Relaxed surfaces of IrMg24N15 (R-3)

Miller indices refer to the conventional cell with roughly a = 14.2 Å, c = 8.7 Å. A slab's termination, or an adsorbate's site, needn't be the most stable one. Unless it was free, the lattice is the bulk crystal's, which may come from another functional.

A (40-41) slab (4 Ir, 96 Mg and 60 N atoms), relaxed in r2SCAN with the first 74 atoms held:
160
Lattice="14.1771 0 0 6.9746 12.3428 0 0 0 25.1326" pbc="T T F"
Mg 14.079 3.718 10.281
Mg 14.273 10.477 10.346
Mg 17.202 10.31 10.374
Mg 1.578 1.255 10.488
Mg 8.555 6.847 10.457
Mg 16.144 7.155 10.511
Mg 3.132 4.031 10.599
Mg 7.14 4.283 10.624
Mg 5.281 6.97 10.61
N 12.245 4.779 10.927
N 17.828 8.301 10.921
N 19.046 11.378 10.879
N 7.187 2.128 11.044
N 5.087 4.893 10.969
N 15.592 5.109 10.972
N 3.43 2.002 11.11
N 10.519 2.002 11.11
N 6.918 8.173 11.11
Ir 14.006 8.173 11.11
N 13.851 1.875 11.176
N 12.42 11.237 11.247
N 8.966 4.968 11.341
N 10.184 8.045 11.299
N 8.748 11.454 11.251
N 15.768 11.568 11.293
Mg 8.554 9.376 11.61
Mg 20.873 12.063 11.596
Mg 10.703 12.315 11.62
Mg 5.283 2.749 11.731
Mg 11.869 9.191 11.709
Mg 10.811 6.036 11.846
Mg 19.457 9.499 11.762
Mg 6.959 0.285 11.939
Mg 13.739 5.869 11.874
Mg 10.63 0.058 12.146
Mg 8.899 2.899 12.129
Mg 12.08 2.999 12.081
Mg 4.993 5.208 13.003
Mg 17.439 8.049 12.986
Mg 15.989 5.107 13.052
Mg 6.934 7.821 13.194
Mg 3.081 2.071 13.287
Mg 14.33 2.238 13.259
Mg 8.609 5.358 13.401
Mg 15.587 10.95 13.37
Mg 8.998 11.258 13.424
Mg 10.164 8.134 13.512
Mg 14.171 8.387 13.537
Mg 12.312 11.073 13.523
N 3.708 0.061 13.834
N 4.926 3.139 13.792
N 5.099 8.882 13.84
N 12.119 8.996 13.882
N 8.447 9.212 13.885
N 10.462 6.105 14.023
N 17.55 6.105 14.023
N 14.219 6.231 13.957
N 13.949 12.276 14.023
Ir 21.038 12.276 14.023
N 6.705 5.979 14.089
N 12.477 2.998 14.16
N 8.805 3.214 14.164
N 15.825 3.328 14.206
N 17.216 12.149 14.212
N 15.998 9.071 14.254
Mg 8.611 1.137 14.523
Mg 6.753 3.823 14.509
Mg 10.76 4.076 14.534
Mg 11.926 0.952 14.622
Mg 12.315 6.852 14.645
Mg 5.337 1.26 14.676
Mg 6.594 9.972 14.787
Mg 17.842 10.139 14.759
Mg 13.99 4.389 14.852
Ir 6.673 3.83 7.295
Mg 12.072 9.2 7.304
Mg 8.72 9.273 7.422
Mg 10.486 12.236 7.374
Mg 14.021 12.111 7.545
Mg 9.05 3.032 7.622
Mg 10.176 6.065 7.611
Mg 14.221 0.1 7.675
Mg 12.359 2.802 7.707
Mg 7.101 6.229 7.705
Mg 17.309 12.296 7.741
Mg 15.661 2.825 7.829
Mg 15.712 9.434 7.811
N 12.293 0.729 8.028
N 11.928 7.257 8.019
N 8.594 1.004 8.125
N 10.75 4.121 8.067
N 13.759 10.124 8.13
N 10.443 10.239 8.086
N 5.235 0.642 8.182
N 14.026 3.973 8.218
N 7.172 10.404 8.2
N 1.902 0.838 8.289
N 8.71 7.415 8.345
N 17.464 10.28 8.274
N 15.851 7.432 8.396
N 3.073 3.907 8.501
Mg 15.717 5.358 8.487
N 5.438 7.064 8.529
Mg 4.799 5.037 8.629
Mg 17.883 8.135 8.563
Mg 12.463 5.307 8.743
Mg 13.835 7.82 8.664
Mg 19.368 10.935 8.765
Mg 3.854 2.035 8.931
Mg 6.731 1.94 8.957
Mg 6.789 8.535 9.053
Mg 8.807 11.168 9.237
Mg 12.037 11.193 9.213
Mg 10.56 8.228 9.264
Mg 12.158 1.077 10.086
Mg 10.456 3.918 10.111
Mg 8.954 0.985 10.168
Mg 3.436 4.188 15.022
Mg 15.912 7.029 15.046
Mg 4.938 7.122 14.965
Mg 8.83 9.257 15.92
Mg 12.06 9.281 15.896
Mg 10.306 12.221 15.868
Mg 14.078 11.914 16.079
Mg 10.038 6.072 16.201
Mg 7.161 6.167 16.176
Mg 15.607 2.799 16.39
Mg 15.676 9.515 16.368
Mg 14.235 0.287 16.469
Mg 9.093 3.07 16.503
N 8.454 1.043 16.604
Mg 12.352 2.749 16.646
N 10.82 4.2 16.632
Mg 17.161 12.315 16.569
N 12.218 0.675 16.737
N 5.183 0.691 16.787
N 11.991 7.269 16.843
N 14.044 4.133 16.915
N 13.695 10.045 16.933
N 17.58 10.17 16.858
N 5.298 7.102 17.008
N 8.657 7.465 16.951
N 10.423 10.21 17.047
N 7.107 10.326 17.002
N 1.964 0.849 17.114
N 3.142 3.986 17.065
N 15.776 7.377 17.105
Mg 12.408 5.281 17.304
Mg 19.332 11.016 17.322
Mg 6.791 1.878 17.428
Mg 15.71 5.305 17.425
Mg 17.735 8.154 17.392
Mg 3.716 2.042 17.521
Mg 4.842 5.075 17.511
Mg 13.848 8.006 17.457
Mg 6.846 8.339 17.588
Mg 12.146 11.177 17.71
Ir 7.219 4.277 17.838
Mg 10.381 8.213 17.759
Mg 8.795 11.25 17.829

A (0001) slab (4 Ir, 96 Mg and 60 N atoms), relaxed in r2SCAN with the first 74 atoms held:
160
Lattice="14.2906 0 0 7.1453 12.376 0 0 0 25.0732" pbc="T T F"
Mg 10.932 5.978 10.284
Mg 17.938 6.478 10.284
Mg 14.002 12.295 10.284
Mg 3.885 0.045 10.547
Mg 12.309 3.342 10.547
Mg 5.242 8.989 10.547
Mg 5.543 2.929 10.613
Mg 8.983 3.336 10.613
Mg 6.91 6.111 10.613
N 7.373 1.897 10.873
N 5.101 5.042 10.873
N 16.075 5.302 10.885
N 8.961 5.437 10.873
N 10.845 8.18 10.885
N 15.952 11.27 10.885
N 3.573 2.063 11.096
N 10.718 2.063 11.096
N 7.145 8.251 11.096
Ir 14.291 8.251 11.096
N 14.062 2.229 11.318
N 12.629 5.231 11.306
N 17.736 8.321 11.306
N 19.62 11.064 11.318
N 12.506 11.2 11.306
N 9.189 11.459 11.318
Mg 9.127 0.784 11.644
Mg 12.453 0.789 11.578
Mg 1.602 1.197 11.578
Mg 3.261 4.08 11.644
Mg 9.048 7.512 11.644
Mg 7.381 10.39 11.578
Mg 14.579 4.206 11.907
Mg 10.643 10.023 11.907
Mg 17.649 10.523 11.907
Mg 16.146 7.062 12.149
Mg 12.334 7.238 12.149
Mg 14.392 10.452 12.149
Mg 7.044 1.924 12.924
Mg 9.102 5.138 12.924
Mg 5.29 5.314 12.924
Mg 3.787 1.853 13.166
Mg 10.793 2.353 13.166
Mg 6.857 8.17 13.166
Mg 12.387 4.864 13.429
Mg 18.175 8.296 13.429
Mg 12.309 11.592 13.429
Mg 14.055 1.986 13.495
Mg 19.834 11.179 13.495
Mg 8.983 11.587 13.495
N 12.246 0.917 13.755
N 8.93 1.176 13.767
N 1.816 1.312 13.755
N 3.699 4.055 13.767
N 8.807 7.145 13.767
N 7.373 10.147 13.755
Ir 7.145 4.125 13.978
N 14.291 4.125 13.978
N 10.718 10.313 13.978
N 17.863 10.313 13.978
N 5.484 1.106 14.188
N 10.591 4.196 14.188
N 12.475 6.939 14.2
N 5.361 7.074 14.188
N 16.335 7.334 14.2
N 14.062 10.479 14.2
Mg 16.194 3.387 14.526
Mg 14.526 6.265 14.46
Mg 9.127 9.034 14.526
Mg 12.453 9.04 14.46
Mg 15.893 9.447 14.46
Mg 17.551 12.331 14.526
Mg 7.434 0.081 14.79
Mg 3.498 5.898 14.79
Mg 10.504 6.398 14.79
Ir 0 0 7.197
Mg 12.151 1.166 7.201
Mg 2.08 1.27 7.201
Mg 7.205 9.94 7.201
Mg 14.091 4.059 7.58
Mg 18.021 10.174 7.58
Mg 10.76 10.519 7.58
Mg 12.712 7.088 7.782
Mg 16.087 7.465 7.782
Mg 14.073 10.199 7.782
Mg 5.302 0.803 7.861
Mg 10.944 4.19 7.861
Mg 5.19 7.383 7.861
N 14.505 6.02 7.988
N 12.251 9.18 7.988
N 16.115 9.552 7.988
N 15.858 2.977 8.181
N 10.831 6.164 8.234
N 17.827 6.297 8.234
N 8.94 9.53 8.181
N 18.074 12.245 8.181
N 14.214 12.29 8.234
N 3.405 0.111 8.329
N 12.492 2.893 8.329
N 5.539 9.372 8.329
N 5.369 2.76 8.502
N 9.216 3.27 8.502
N 6.851 6.346 8.502
Mg 7.443 2.182 8.59
Mg 5.313 4.839 8.59
Mg 8.68 5.355 8.59
Mg 16.326 4.945 8.68
Mg 10.41 8.14 8.68
Mg 16.135 11.666 8.68
Mg 10.518 1.747 9.076
Mg 3.399 2.393 9.076
Mg 7.518 8.235 9.076
Mg 14.309 1.962 9.185
Mg 8.835 11.379 9.185
Mg 19.728 11.411 9.185
Mg 14.21 6.044 10.057
Mg 16.242 9.284 10.057
Mg 12.42 9.424 10.057
Mg 9.016 2.952 15.016
Mg 5.194 3.092 15.016
Mg 7.226 6.332 15.016
Mg 1.708 0.965 15.888
Mg 12.601 0.997 15.888
Mg 7.127 10.414 15.888
Mg 13.918 4.141 15.998
Mg 18.036 9.983 15.998
Mg 10.918 10.629 15.998
Mg 5.301 0.71 16.393
Mg 11.026 4.236 16.393
Mg 5.11 7.431 16.393
Mg 12.756 7.021 16.484
Mg 16.123 7.537 16.484
Mg 13.993 10.194 16.484
N 14.585 6.03 16.571
N 12.22 9.106 16.571
N 16.067 9.616 16.571
N 15.897 3.004 16.745
N 8.944 9.483 16.745
N 18.031 12.265 16.745
N 7.222 0.086 16.84
N 3.609 6.079 16.84
N 10.605 6.212 16.84
N 3.362 0.131 16.893
N 12.496 2.846 16.893
N 5.578 9.399 16.893
N 5.321 2.824 17.085
N 9.184 3.196 17.085
N 6.93 6.356 17.085
Mg 16.246 4.993 17.212
Mg 10.492 8.186 17.212
Mg 16.134 11.573 17.212
Mg 7.363 2.177 17.292
Mg 5.349 4.911 17.292
Mg 8.724 5.288 17.292
Mg 10.676 1.857 17.494
Mg 3.415 2.202 17.494
Mg 7.345 8.317 17.494
Ir 0 0 17.876
Mg 14.231 2.436 17.873
Mg 19.356 11.106 17.873
Mg 9.285 11.21 17.873

A (11-20) slab (2 Ir, 48 Mg and 30 N atoms), relaxed in r2SCAN with the first 33 atoms held:
80
Lattice="8.6467 0 0 -2.8822 8.2507 0 0 0 27.2973" pbc="T T F"
N 3.105 1.312 10.887
N 5.975 5.302 10.919
Mg 0.483 7.462 10.866
N 0.21 3.02 11.042
Mg 5.282 1.197 11.101
Mg 4.953 4.206 12.415
N 0.223 6.022 12.475
Mg 2.4 6.265 12.468
Mg 7.593 2.201 12.602
Ir 0 0 12.703
N 2.882 4.125 12.703
Mg -1.829 6.05 12.805
Mg 3.365 1.986 12.939
N 5.542 2.229 12.931
Mg 0.812 4.045 12.992
Mg 0.483 7.054 14.305
N 5.554 5.231 14.365
Mg 5.282 0.789 14.541
N -0.21 2.949 14.487
N 2.66 6.939 14.519
Mg 1.053 1.188 14.559
Mg 3.431 4.864 14.606
N 3.105 0.917 14.747
Mg 6.313 3.342 14.685
Mg 4.711 7.238 14.66
Mg 0.548 4.171 15.964
Mg -2.07 5.978 16.062
N -2.672 8.18 16.149
Mg 3.694 2.353 16.201
N 5.764 2.063 16.276
N 0 6.188 16.276
Mg 7.835 1.772 16.35
N 2.672 4.196 16.403
Mg 6.358 2.918 7.31
Mg 4.046 5.509 7.333
N 2.569 1.135 7.42
Mg 0.587 0.862 7.518
N -0.197 2.844 7.492
Mg 1.871 3.076 7.501
N 2.628 6.92 7.457
Mg 0.724 7.65 7.467
Mg -0.587 4.831 7.662
N 5.988 4.946 7.656
Mg 6.312 0.01 8.736
Mg 3.688 1.857 8.938
N 3.093 4.037 8.901
Mg -2.096 6.518 9.016
N 5.765 2.036 9.129
N -0.032 6.213 9.092
N 8.403 0.067 9.229
Mg 2.064 5.888 9.155
Mg 7.823 2.223 9.432
Mg 5.178 4.095 9.432
Mg 1.079 0.996 10.732
Mg -0.567 4.914 10.725
N 2.643 7.325 10.683
Mg 2.327 3.392 10.771
Mg 4.688 7.067 10.839
Mg 2.104 6.338 16.5
Mg -0.538 8.217 16.627
N -0.223 3.249 17.749
Mg 5.185 0.78 17.864
Mg 6.291 3.345 17.922
Mg 5.163 7.45 17.871
N 3.128 1.323 18.071
Mg 1.845 3.076 18.095
N 5.89 5.404 18.077
Mg -0.519 5.326 18.187
Mg 3.805 5.059 18.269
N 3.042 7.108 18.309
Mg 2.074 0.24 19.506
N 6.083 1.897 19.454
Mg -0.454 2.131 19.501
N 0.008 0.065 19.699
Mg 1.645 6.273 19.663
Mg 4.188 2.412 19.786
N -0.28 6.564 19.766
Mg 6.671 0.047 19.976
Mg 6.399 6.331 19.965
Ir 2.379 3.967 20.411
